Relaxed point defects in SiC (P63mc)

Each is one defect in a periodic cell, named by the atoms that it adds and removes. Nearby atoms may have rearranged, and its site needn't be the most stable one. Unless it was free, the lattice is the bulk crystal's, which may come from another functional.

N in place of one C atom (C113NSi114, charge +1), relaxed in r2SCAN:
228
Lattice="10.7747 7.9982 0 -1.5392 13.3303 0 3.0785 0 15.1058" pbc="T T T"
C -0.002 1.776 0.629
C 1.536 4.443 0.626
C 4.613 4.441 0.627
C -0.001 7.112 0.627
C 3.077 7.109 0.626
C 6.156 7.107 0.625
C 9.235 7.109 0.629
C 1.54 9.776 0.626
C 4.62 9.773 0.626
C 7.7 9.771 0.631
C -0.002 12.441 0.63
C 3.078 12.439 0.626
C 6.158 12.44 0.627
C 9.234 12.442 0.626
C 1.532 15.104 0.632
C 4.615 15.105 0.627
C 7.694 15.109 0.627
C 6.154 17.773 0.625
C 9.234 17.779 0.632
Si 1.537 4.448 2.511
Si 4.615 4.441 2.512
Si -0.001 7.111 2.513
Si 3.077 7.109 2.512
Si 6.152 7.106 2.51
Si 9.229 7.105 2.511
Si 1.543 9.773 2.511
Si 4.619 9.774 2.512
Si 7.694 9.775 2.516
Si 10.773 9.781 2.511
Si 0.005 12.438 2.511
Si 3.082 12.439 2.511
Si 6.158 12.441 2.513
Si 9.233 12.446 2.511
Si 1.539 15.108 2.517
Si 4.616 15.106 2.513
Si 7.694 15.108 2.513
Si 6.152 17.77 2.51
Si 9.235 17.772 2.517
C 3.073 3.552 3.142
C 1.537 6.223 3.142
C 4.615 6.218 3.141
C 7.694 6.218 3.139
C 0 8.891 3.143
C 3.081 8.885 3.142
C 6.16 8.882 3.142
C 7.699 11.55 3.142
C 1.541 11.552 3.139
C 4.62 11.55 3.141
C 10.773 11.554 3.139
C 3.074 14.216 3.142
C 6.156 14.218 3.141
C 9.234 14.221 3.142
C 4.614 16.882 3.141
C 7.695 16.889 3.142
C 1.525 0.881 3.156
C 9.247 8.878 3.156
C 9.235 19.565 3.157
Si 1.559 0.901 5.023
Si 3.079 3.554 5.027
Si 1.538 6.223 5.028
Si 4.616 6.218 5.028
Si 7.691 6.216 5.022
Si -0.001 8.887 5.027
Si 3.082 8.887 5.028
Si 6.158 8.887 5.027
Si 9.215 8.898 5.024
Si 1.546 11.55 5.022
Si 4.619 11.553 5.028
Si 7.695 11.552 5.027
Si 10.774 11.56 5.022
Si 3.078 14.221 5.027
Si 6.157 14.219 5.028
Si 9.234 14.22 5.028
Si 4.617 16.883 5.028
Si 7.699 16.885 5.027
Si 9.236 19.527 5.023
C 1.525 2.653 5.656
C 4.615 2.665 5.654
C 3.074 5.329 5.655
C 6.158 5.331 5.654
C 1.54 8.003 5.655
C 4.623 7.995 5.655
C 7.715 7.992 5.656
N 10.775 7.999 5.656
C -0.003 10.683 5.656
C 3.079 10.665 5.654
C 6.16 10.662 5.654
C 9.249 10.651 5.656
C 1.521 13.325 5.656
C 4.614 13.33 5.654
C 7.698 13.326 5.654
C 10.774 13.33 5.654
C 6.16 16 5.654
C 9.236 16 5.654
C 7.702 18.681 5.656
Si 4.617 2.665 7.549
Si 3.076 5.332 7.549
Si 6.154 5.329 7.549
Si 1.541 7.998 7.55
Si 4.618 7.995 7.549
Si 3.082 10.662 7.549
Si 6.157 10.663 7.549
Si 4.618 13.329 7.549
Si 7.696 13.33 7.549
Si 10.774 13.334 7.549
Si 6.156 15.995 7.549
Si 9.235 15.996 7.549
Si 1.536 2.673 7.552
Si 7.691 7.992 7.552
Si 10.774 7.997 7.572
Si 9.237 10.67 7.551
Si 1.544 13.325 7.552
Si 7.69 18.66 7.551
Si 10.782 18.66 7.552
C 3.076 3.553 8.178
C 6.156 3.553 8.179
C 1.538 6.221 8.179
C 4.617 6.219 8.179
C 7.695 6.219 8.18
C 3.08 8.886 8.179
C 6.159 8.885 8.178
C 9.241 8.882 8.158
C 12.307 8.883 8.158
C 1.541 11.552 8.18
C 4.619 11.552 8.179
C 7.698 11.551 8.178
C 10.773 11.554 8.18
C 3.076 14.217 8.178
C 6.157 14.219 8.178
C 9.234 14.22 8.179
C 7.696 16.887 8.178
C 10.774 16.887 8.178
C 9.236 19.558 8.158
Si 3.077 3.556 10.068
Si 6.156 3.554 10.068
Si 1.538 6.221 10.069
Si 4.616 6.22 10.068
Si 7.693 6.218 10.071
Si 3.079 8.885 10.069
Si 6.156 8.885 10.068
Si 9.237 8.884 10.067
Si 12.311 8.885 10.066
Si 1.542 11.55 10.071
Si 4.618 11.552 10.068
Si 7.696 11.553 10.068
Si 10.774 11.556 10.071
Si 3.079 14.218 10.068
Si 6.156 14.218 10.068
Si 9.235 14.219 10.068
Si 7.695 16.883 10.068
Si 10.775 16.884 10.068
Si 9.235 19.552 10.066
C 3.074 1.775 10.687
C 4.616 4.442 10.694
C 7.696 4.442 10.695
C 3.077 7.109 10.695
C 6.156 7.108 10.694
C 9.235 7.108 10.689
C 1.539 9.775 10.694
C 4.618 9.775 10.694
C 7.699 9.773 10.688
C 10.774 9.774 10.689
C 3.078 12.442 10.694
C 6.156 12.441 10.694
C 9.234 12.441 10.695
C 12.313 12.441 10.694
C 4.616 15.107 10.694
C 7.695 15.107 10.694
C 10.773 15.107 10.695
C 9.235 17.776 10.688
C 10.773 20.44 10.689
Si 3.075 1.775 12.58
Si 4.614 4.442 12.583
Si 7.692 4.44 12.584
Si 3.076 7.11 12.584
Si 6.154 7.108 12.583
Si 9.234 7.106 12.582
Si 1.538 9.775 12.584
Si 4.617 9.774 12.583
Si 7.697 9.772 12.582
Si 10.774 9.773 12.582
Si 3.078 12.44 12.583
Si 6.156 12.439 12.583
Si 9.235 12.44 12.585
Si 12.312 12.442 12.584
Si 4.614 15.105 12.583
Si 7.693 15.106 12.584
Si 10.773 15.108 12.584
Si 9.233 17.773 12.581
Si 10.773 20.438 12.582
C 4.613 2.664 13.206
C 3.076 5.332 13.208
C 6.154 5.33 13.207
C 9.232 5.33 13.206
C 4.616 7.998 13.207
C 7.695 7.995 13.205
C 10.773 7.996 13.206
C 3.077 10.664 13.208
C 6.158 10.661 13.206
C 9.236 10.661 13.208
C 12.311 10.663 13.207
C 1.536 13.329 13.207
C 4.616 13.328 13.209
C 7.695 13.328 13.208
C 10.773 13.33 13.208
C 6.153 15.993 13.21
C 9.232 15.996 13.206
C 12.312 15.998 13.21
C 10.772 18.662 13.207
Si 3.077 -0.001 15.1
Si 4.615 2.667 15.099
Si 3.077 5.335 15.1
Si 6.154 5.332 15.099
Si 9.231 5.329 15.099
Si 4.617 7.998 15.1
Si 7.695 7.996 15.098
Si 10.772 7.996 15.1
Si 3.079 10.663 15.101
Si 6.159 10.662 15.099
Si 9.236 10.663 15.102
Si 12.313 10.665 15.1
Si 4.618 13.328 15.101
Si 7.697 13.328 15.101
Si 10.773 13.332 15.101
Si 6.153 15.994 15.103
Si 9.232 15.995 15.1
Si 12.312 15.998 15.103
Si 10.771 18.661 15.1

N in place of one C atom (C113NSi114, atomic moments summing to 0.2 μB), relaxed in r2SCAN:
228
Lattice="10.7747 7.9982 0 -1.5392 13.3303 0 3.0785 0 15.1058" pbc="T T T"
Si 9.236 16.003 -0.001
C -0.002 1.78 0.628
C 1.537 4.446 0.625
C 4.615 4.445 0.626
C -0.001 7.116 0.626
C 3.078 7.112 0.625
C 6.156 7.111 0.624
C 9.236 7.113 0.628
C 1.541 9.779 0.626
C 4.621 9.777 0.626
C 7.701 9.776 0.631
C -0.001 12.445 0.628
C 3.079 12.443 0.625
C 6.159 12.444 0.626
C 9.235 12.446 0.626
C 1.533 15.108 0.63
C 4.615 15.11 0.626
C 7.694 15.114 0.626
C 6.155 17.777 0.625
C 9.235 17.783 0.632
Si 1.537 4.45 2.51
Si 4.614 4.445 2.512
Si -0.002 7.114 2.512
Si 3.077 7.112 2.511
Si 6.152 7.11 2.51
Si 9.23 7.11 2.51
Si 1.543 9.774 2.511
Si 4.618 9.776 2.512
Si 7.694 9.776 2.518
Si 10.772 9.781 2.511
Si 0.003 12.443 2.51
Si 3.081 12.443 2.509
Si 6.156 12.446 2.512
Si 9.233 12.449 2.51
Si 1.538 15.109 2.517
Si 4.615 15.108 2.513
Si 7.693 15.111 2.513
Si 6.152 17.773 2.51
Si 9.234 17.775 2.519
C 3.072 3.555 3.141
C 1.537 6.225 3.14
C 4.615 6.221 3.14
C 7.694 6.222 3.138
C -0.001 8.893 3.141
C 3.08 8.888 3.141
C 6.159 8.885 3.141
C 1.539 11.554 3.138
C 4.619 11.553 3.139
C 7.697 11.553 3.141
C 10.771 11.556 3.137
C 3.073 14.218 3.141
C 6.155 14.222 3.14
C 9.233 14.224 3.141
C 4.614 16.885 3.14
C 7.694 16.891 3.141
C 1.525 0.884 3.154
C 9.245 8.881 3.155
C 9.234 19.568 3.155
Si 1.557 0.902 5.018
Si 3.075 3.553 5.023
Si 1.535 6.224 5.024
Si 4.614 6.219 5.024
Si 7.688 6.217 5.019
Si -0.004 8.888 5.023
Si 3.079 8.888 5.024
Si 6.156 8.889 5.023
Si 9.211 8.902 5.019
Si 1.543 11.55 5.019
Si 4.617 11.554 5.023
Si 7.692 11.552 5.023
Si 10.771 11.561 5.018
Si 3.074 14.222 5.023
Si 6.154 14.22 5.024
Si 9.233 14.221 5.024
Si 4.614 16.885 5.024
Si 7.696 16.886 5.023
Si 9.235 19.525 5.02
C 1.521 2.654 5.655
C 4.611 2.666 5.653
C 3.071 5.329 5.653
C 6.155 5.332 5.652
C 1.537 8.003 5.653
C 4.621 7.996 5.653
C 7.712 7.992 5.655
N 10.771 7.998 5.656
C -0.005 10.682 5.655
C 3.076 10.666 5.652
C 6.157 10.663 5.652
C 9.245 10.653 5.655
C 1.518 13.326 5.655
C 4.61 13.331 5.652
C 7.695 13.328 5.652
C 10.771 13.33 5.653
C 6.156 16.001 5.652
C 9.233 16 5.653
C 7.699 18.682 5.655
Si 1.535 2.675 7.548
Si 4.616 2.668 7.546
Si 3.076 5.334 7.547
Si 6.154 5.332 7.546
Si 1.54 8.001 7.547
Si 4.617 7.998 7.546
Si 7.691 7.995 7.549
Si 3.081 10.665 7.546
Si 6.156 10.666 7.545
Si 9.236 10.673 7.549
Si 1.543 13.328 7.549
Si 4.617 13.332 7.545
Si 7.695 13.333 7.546
Si 10.773 13.336 7.546
Si 6.156 15.999 7.545
Si 9.235 15.999 7.546
Si 7.689 18.663 7.548
Si 10.782 18.662 7.549
Si 10.773 8 7.568
C 3.075 3.555 8.177
C 6.156 3.556 8.177
C 1.538 6.224 8.178
C 4.616 6.221 8.177
C 7.695 6.222 8.179
C 3.08 8.889 8.178
C 6.159 8.888 8.176
C 9.241 8.885 8.157
C 12.306 8.886 8.157
C 1.541 11.555 8.179
C 4.619 11.555 8.177
C 7.697 11.554 8.177
C 10.773 11.557 8.179
C 3.075 14.22 8.177
C 6.156 14.222 8.177
C 9.234 14.223 8.178
C 7.696 16.89 8.177
C 10.774 16.89 8.177
C 9.236 19.561 8.157
Si 3.079 3.56 10.067
Si 6.157 3.558 10.067
Si 1.54 6.226 10.068
Si 4.618 6.224 10.067
Si 7.694 6.222 10.07
Si 3.081 8.889 10.067
Si 6.158 8.889 10.066
Si 9.239 8.888 10.065
Si 12.312 8.889 10.066
Si 1.544 11.555 10.07
Si 4.62 11.556 10.067
Si 7.698 11.557 10.067
Si 10.776 11.56 10.07
Si 3.08 14.222 10.066
Si 6.158 14.222 10.066
Si 9.237 14.223 10.067
Si 7.697 16.888 10.067
Si 10.778 16.888 10.067
Si 9.237 19.558 10.066
C 3.076 1.78 10.687
C 4.618 4.447 10.692
C 7.698 4.446 10.693
C 3.08 7.113 10.694
C 6.158 7.113 10.693
C 9.238 7.113 10.688
C 1.541 9.779 10.693
C 4.62 9.78 10.693
C 7.701 9.777 10.687
C 10.775 9.779 10.688
C 3.081 12.446 10.693
C 6.159 12.445 10.693
C 9.236 12.446 10.694
C 12.315 12.446 10.693
C 4.619 15.111 10.692
C 7.698 15.112 10.693
C 10.776 15.112 10.694
C 9.237 17.781 10.687
C 10.776 20.444 10.688
Si 3.079 1.781 12.581
Si 4.618 4.448 12.582
Si 7.697 4.446 12.583
Si 3.08 7.115 12.584
Si 6.159 7.113 12.583
Si 9.238 7.113 12.582
Si 1.543 9.781 12.584
Si 4.621 9.78 12.583
Si 7.702 9.778 12.581
Si 10.778 9.779 12.582
Si 3.082 12.446 12.583
Si 6.16 12.445 12.583
Si 9.239 12.446 12.584
Si 12.316 12.448 12.584
Si 4.619 15.111 12.582
Si 7.698 15.112 12.583
Si 10.777 15.114 12.584
Si 9.237 17.78 12.581
Si 10.777 20.444 12.581
C 4.618 2.67 13.205
C 3.081 5.338 13.207
C 6.159 5.336 13.206
C 9.237 5.336 13.205
C 4.621 8.004 13.207
C 7.7 8.002 13.204
C 10.778 8.002 13.206
C 3.082 10.67 13.208
C 6.163 10.668 13.205
C 9.241 10.667 13.207
C 12.316 10.669 13.206
C 1.541 13.335 13.206
C 4.621 13.335 13.208
C 7.7 13.335 13.207
C 10.778 13.336 13.208
C 6.158 16 13.208
C 9.237 16.003 13.205
C 12.316 16.004 13.209
C 10.777 18.668 13.207
Si 3.079 0.003 15.102
Si 4.616 2.671 15.1
Si 3.078 5.339 15.102
Si 6.156 5.336 15.101
Si 9.233 5.334 15.1
Si 4.619 8.002 15.101
Si 7.696 8.001 15.1
Si 10.775 8 15.102
Si 3.081 10.668 15.102
Si 6.16 10.667 15.1
Si 9.238 10.668 15.103
Si 12.315 10.671 15.101
Si 4.62 13.332 15.102
Si 7.698 13.333 15.102
Si 10.775 13.336 15.102
Si 6.155 15.999 15.103
Si 9.233 16 15.101
Si 10.773 18.666 15.102

N in place of one C atom (C53NSi54, atomic moments summing to 0.2 μB), loosely relaxed in HSE06:
108
Lattice="9.2355 0 0 4.6177 7.9982 0 0 0 15.1058" pbc="T T T"
Si 1.538 2.661 0
Si 4.613 2.658 0.004
Si 7.695 2.661 0.005
Si 6.156 5.327 0.005
Si 4.617 7.994 0.006
Si 7.695 7.992 0.001
Si 10.77 7.991 -0.001
C 3.076 1.773 0.63
C 6.159 1.771 0.629
C 9.237 1.776 0.62
C 4.616 4.442 0.627
C 7.698 4.442 0.618
C 10.776 4.442 0.622
C 6.158 7.108 0.621
C 9.236 7.106 0.622
C 12.314 7.106 0.624
Si 3.082 1.785 2.519
Si 6.168 1.79 2.521
Si 9.236 1.786 2.501
Si 7.697 4.45 2.502
Si 4.629 4.453 2.52
Si 10.779 4.452 2.507
Si 6.159 7.114 2.503
Si 9.24 7.116 2.508
Si 12.324 7.12 2.511
C 4.626 0.9 3.134
C 7.716 0.897 3.148
C 3.084 3.569 3.133
C 6.167 3.568 3.139
C 9.243 3.567 3.133
C 4.626 6.245 3.147
C 7.703 6.233 3.133
C 10.784 6.234 3.13
C 1.535 0.896 3.15
Si 1.579 0.916 5.013
Si 4.629 0.909 5.011
Si 7.676 0.91 5.007
Si 3.094 3.567 5.011
Si 6.16 3.565 5.012
Si 9.249 3.577 5.011
Si 4.622 6.205 5.005
Si 7.715 6.235 5.011
Si 10.783 6.235 5.009
N 0.015 0.018 5.65
C 3.081 0.011 5.655
C 6.179 0.01 5.656
C 4.629 2.682 5.656
C 7.723 2.675 5.651
C 10.776 2.675 5.654
C 6.17 5.363 5.652
C 9.25 5.35 5.652
C 12.326 5.36 5.656
Si 3.092 0.005 7.545
Si 6.161 0.006 7.545
Si 4.628 2.677 7.544
Si 7.71 2.684 7.542
Si 10.781 2.683 7.544
Si 6.175 5.343 7.543
Si 9.245 5.343 7.544
Si 12.316 5.342 7.545
Si 0.012 0.013 7.555
C 1.541 0.895 8.162
C 4.624 0.896 8.178
C 7.71 0.894 8.157
C 3.085 3.564 8.177
C 6.166 3.565 8.176
C 9.243 3.565 8.185
C 4.626 6.238 8.155
C 7.705 6.229 8.184
C 10.781 6.229 8.182
Si 1.541 0.889 10.071
Si 4.62 0.889 10.07
Si 7.702 0.889 10.067
Si 3.08 3.558 10.068
Si 6.161 3.558 10.069
Si 9.239 3.559 10.075
Si 4.62 6.226 10.066
Si 7.702 6.223 10.074
Si 10.776 6.222 10.073
C 3.078 1.776 10.691
C 6.159 1.776 10.688
C 9.235 1.775 10.692
C 4.618 4.445 10.688
C 7.695 4.442 10.697
C 10.776 4.443 10.698
C 6.156 7.107 10.692
C 9.237 7.109 10.698
C 12.315 7.109 10.69
Si 3.075 1.77 12.59
Si 6.156 1.77 12.587
Si 9.232 1.77 12.591
Si 4.615 4.438 12.588
Si 7.693 4.436 12.592
Si 10.772 4.436 12.592
Si 6.153 7.103 12.591
Si 9.232 7.103 12.592
Si 12.313 7.104 12.589
C 1.533 2.654 13.207
C 4.613 2.655 13.205
C 7.69 2.655 13.209
C 3.074 5.323 13.205
C 6.15 5.322 13.208
C 9.229 5.321 13.206
C 4.612 7.988 13.21
C 7.689 7.988 13.208
C 10.77 7.988 13.206
Si 3.075 5.325 15.104
Si 9.234 5.327 15.104

One Si vacancy (C54Si53, net moment 1.5 μB), relaxed in r2SCAN:
107
Lattice="-9.2355 0 0 4.6177 -7.9982 0 0 0 15.1058" pbc="T T T"
C -1.534 -6.218 0.625
C 1.534 -6.218 0.625
C -6.155 -3.554 0.629
C -3.08 -3.554 0.629
C 0 -3.56 0.625
C -4.618 -0.891 0.629
C -4.618 -6.047 0.691
C -7.546 -0.976 0.691
C -1.69 -0.976 0.691
Si -4.618 -6.23 2.525
Si -1.54 -6.221 2.513
Si 1.54 -6.221 2.513
Si -6.156 -3.554 2.518
Si -3.079 -3.554 2.518
Si 0 -3.554 2.513
Si -7.704 -0.884 2.525
Si -4.618 -0.89 2.518
Si -1.531 -0.884 2.525
C -3.077 -7.109 3.147
C 0 -7.109 3.141
C 3.077 -7.109 3.147
C -1.539 -4.444 3.141
C 1.539 -4.444 3.141
C 0 -1.779 3.147
C -4.618 -4.436 3.158
C -6.151 -1.781 3.158
C -3.085 -1.781 3.158
Si -3.078 -7.109 5.035
Si 0 -7.11 5.031
Si 3.078 -7.109 5.035
Si -4.618 -4.441 5.041
Si -1.539 -4.443 5.031
Si 1.539 -4.443 5.031
Si -6.155 -1.778 5.041
Si -3.08 -1.778 5.041
Si 0 -1.778 5.035
C -3.078 -5.332 5.658
C 0 -5.332 5.654
C 3.078 -5.332 5.658
C -4.618 -2.666 5.666
C -1.539 -2.667 5.658
C 1.539 -2.667 5.658
C -6.156 0.001 5.658
C -3.079 0.001 5.658
C 0 0 5.656
Si 0 -5.332 7.549
Si -3.078 -5.332 7.551
Si 3.078 -5.332 7.551
Si -4.618 -2.666 7.553
Si -1.539 -2.666 7.551
Si 1.539 -2.666 7.551
Si -6.157 0 7.551
Si -3.078 0 7.551
Si 0 0 7.551
C -3.079 -7.109 8.18
C 0 -7.109 8.18
C 3.079 -7.109 8.18
C -4.618 -4.443 8.179
C -1.539 -4.443 8.18
C 1.539 -4.443 8.18
C -6.156 -1.778 8.179
C -3.079 -1.778 8.179
C 0 -1.777 8.18
Si -3.08 -7.11 10.069
Si 0 -7.11 10.067
Si 3.08 -7.11 10.069
Si -4.618 -4.441 10.065
Si -1.54 -4.443 10.067
Si 1.54 -4.443 10.067
Si -6.155 -1.779 10.065
Si -3.081 -1.779 10.065
Si 0 -1.776 10.069
C -4.618 -6.213 10.686
C -1.539 -6.221 10.691
C 1.539 -6.221 10.691
C -6.157 -3.554 10.693
C -3.079 -3.554 10.693
C 0 -3.555 10.691
C -7.689 -0.893 10.686
C -4.618 -0.889 10.693
C -1.546 -0.893 10.686
Si -4.618 -6.211 12.588
Si -1.539 -6.221 12.575
Si 1.539 -6.221 12.575
Si -6.157 -3.555 12.581
Si -3.078 -3.555 12.581
Si 0 -3.555 12.575
Si -7.688 -0.894 12.588
Si -4.618 -0.889 12.581
Si -1.548 -0.894 12.588
C 0 0 13.017
C -1.536 -7.996 13.202
C 1.536 -7.996 13.202
C -3.074 -5.33 13.202
C 0 -5.332 13.202
C 3.074 -5.33 13.202
C -4.618 -2.666 13.206
C -1.539 -2.671 13.202
C 1.539 -2.671 13.202
Si -1.552 -7.98 15.085
Si 1.552 -7.98 15.085
Si -3.069 -5.352 15.085
Si 3.069 -5.352 15.085
Si 0 -5.332 15.095
Si -4.618 -2.666 15.098
Si -1.517 -2.664 15.085
Si 1.517 -2.664 15.085
